Relaxed crystal structures

Ta4SiTe4 (Ibam), relaxed in r2SCAN:
{"group": "Ibam", "cell": {"a": 11.007, "b": 19.117, "c": 4.806}, "sites": [["Ta", "8j", 0.08, 0.1107, 0], ["Ta", "8j", 0.1929, 0.9541, 0], ["Si", "4a", 0, 0, 0.25], ["Te", "8j", 0.1372, 0.8086, 0], ["Te", "8j", 0.1667, 0.5795, 0]]}

Ta4Si3As5 (P-42m), relaxed in r2SCAN:
{"group": "P-42m", "cell": {"a": 5.013, "c": 7.823}, "sites": [["Ta", "4n", 0.2523, 0.2523, 0.2556], ["Si", "1d", 0.5, 0.5, 0], ["Si", "2e", 0.5, 0, 0], ["As", "1a", 0, 0, 0], ["As", "4n", 0.2499, 0.2499, 0.6124]]}

TaSi2 (Cmcm), relaxed in r2SCAN:
{"group": "Cmcm", "cell": {"a": 3.538, "b": 14.217, "c": 3.557}, "sites": [["Ta", "4c", 0, 0.111, 0.25], ["Si", "4c", 0, 0.7501, 0.25], ["Si", "4c", 0, 0.4428, 0.25]]}

Ta2SiAs2 (I-4m2), relaxed in r2SCAN:
{"group": "I-4m2", "cell": {"a": 3.489, "c": 27.308}, "sites": [["Ta", "4f", 0, 0.5, 0.0733], ["Ta", "4e", 0, 0, 0.1817], ["Si", "2a", 0, 0, 0], ["Si", "2b", 0, 0, 0.5], ["As", "4f", 0, 0.5, 0.8895], ["As", "4e", 0, 0, 0.2812]]}

Ta4SiSb2 (I4/mcm), relaxed in r2SCAN:
{"group": "I4/mcm", "cell": {"a": 10.411, "c": 4.883}, "sites": [["Ta", "16k", 0.0849, 0.2049, 0], ["Si", "4a", 0, 0, 0.25], ["Sb", "8h", 0.1404, 0.6404, 0]]}

Ta4Si5As3 (P4mm), relaxed in r2SCAN:
{"group": "P4mm", "cell": {"a": 3.477, "c": 15.772}, "sites": [["Ta", "1a", 0, 0, 0.128], ["Ta", "1b", 0.5, 0.5, 0.3725], ["Ta", "1a", 0, 0, 0.6275], ["Ta", "1b", 0.5, 0.5, 0.8732], ["Si", "2c", 0.5, 0, 0.0015], ["Si", "2c", 0.5, 0, 0.4983], ["Si", "1a", 0, 0, 0.304], ["As", "1b", 0.5, 0.5, 0.2001], ["As", "1b", 0.5, 0.5, 0.6952], ["As", "1a", 0, 0, 0.8052]]}
